Relaxed structures: BaLaTi2O5

One point defect at a time was put into BaLaTi2O5: Ti-on-La antisite; La interstitial. The perfect cell has 36 atoms. Its lattice was held, and the atoms relaxed.

A neutral Ti-on-La antisite in BaLaTi2O5 (P4/mmm), 36-atom cell, relaxed in r2SCAN:
{"group": "Fmm2", "cell": {"a": 11.26, "b": 15.338, "c": 11.26}, "sites": [["Ba", "8b", 0.25, 0.25, 0.4978], ["Ba", "8c", 0, 0.2476, 0.7474], ["La", "4a", 0, 0, 0.2542], ["La", "8d", 0.2426, 0, 0.5033], ["O", "8b", 0.25, 0.25, 0.25], ["O", "8c", 0, 0.2493, 0.9916], ["O", "16e", 0.1228, 0.1044, 0.8708], ["O", "16e", 0.1261, 0.1092, 0.1251], ["O", "16e", 0.1266, 0.1157, 0.6186], ["O", "16e", 0.1268, 0.1093, 0.3733], ["Ti", "4a", 0, 0, 0.8371], ["Ti", "8c", 0, 0.1137, 0.0029], ["Ti", "8c", 0, 0.1232, 0.5015], ["Ti", "16e", 0.2462, 0.1166, 0.7479]]}

A neutral Ti-on-La antisite in BaLaTi2O5 (P4/mmm), 36-atom cell, relaxed in PBEsol:
{"group": "Fmm2", "cell": {"a": 11.204, "b": 15.106, "c": 11.204}, "sites": [["Ba", "8b", 0.25, 0.25, 0.4983], ["Ba", "8c", 0, 0.247, 0.7477], ["La", "4a", 0, 0, 0.253], ["La", "8d", 0.2446, 0, 0.5021], ["O", "8b", 0.25, 0.25, 0.2506], ["O", "8c", 0, 0.2488, 0.9935], ["O", "16e", 0.1217, 0.1047, 0.8709], ["O", "16e", 0.1263, 0.1089, 0.1253], ["O", "16e", 0.1263, 0.1146, 0.6191], ["O", "16e", 0.1265, 0.1088, 0.3737], ["Ti", "4a", 0, 0, 0.8309], ["Ti", "8c", 0, 0.1131, 0.003], ["Ti", "8c", 0, 0.1231, 0.5008], ["Ti", "16e", 0.246, 0.1165, 0.7479]]}

A neutral La interstitial in BaLaTi2O5 (P4/mmm), 36-atom cell, relaxed in r2SCAN:
37
Lattice="0 7.9622 0 -7.9622 0 0 3.9811 -3.9811 7.6689" pbc="T T T"
Ba -3.951 0.047 0
O -5.941 2.037 0.002
O -1.962 2.036 0
Ba -7.932 4.028 0
O -5.943 6.017 0
Ba 0.029 0.046 0.07
O -2.107 0.006 1.923
O -5.796 0.085 1.925
Ti -5.791 2.187 1.872
O 0.068 2.185 1.919
Ti -2.112 5.868 1.867
O -0.009 5.87 1.92
Ti -1.891 1.967 1.989
Ti -6.012 6.088 1.988
O -3.882 2.08 2.144
O -2.007 3.96 2.141
O -5.896 4.095 2.143
O -4.02 5.973 2.14
La -0.873 -0.867 3.834
La -3.952 0.046 3.834
La 0.928 0.958 3.834
La -3.95 4.028 3.834
La 0.032 4.028 3.834
O -4.02 -1.989 5.529
O -3.882 2.08 5.525
O -2.007 3.96 5.528
O 2.066 4.095 5.526
O -0.009 -2.093 5.749
Ti 1.95 -1.874 5.681
O -2.107 0.006 5.746
O 2.166 0.085 5.744
Ti -1.891 1.967 5.68
O 0.068 2.185 5.749
Ti -2.112 -2.094 5.802
Ti 2.171 2.187 5.797
Ba 0.029 0.046 7.599
O 2.022 2.037 7.667
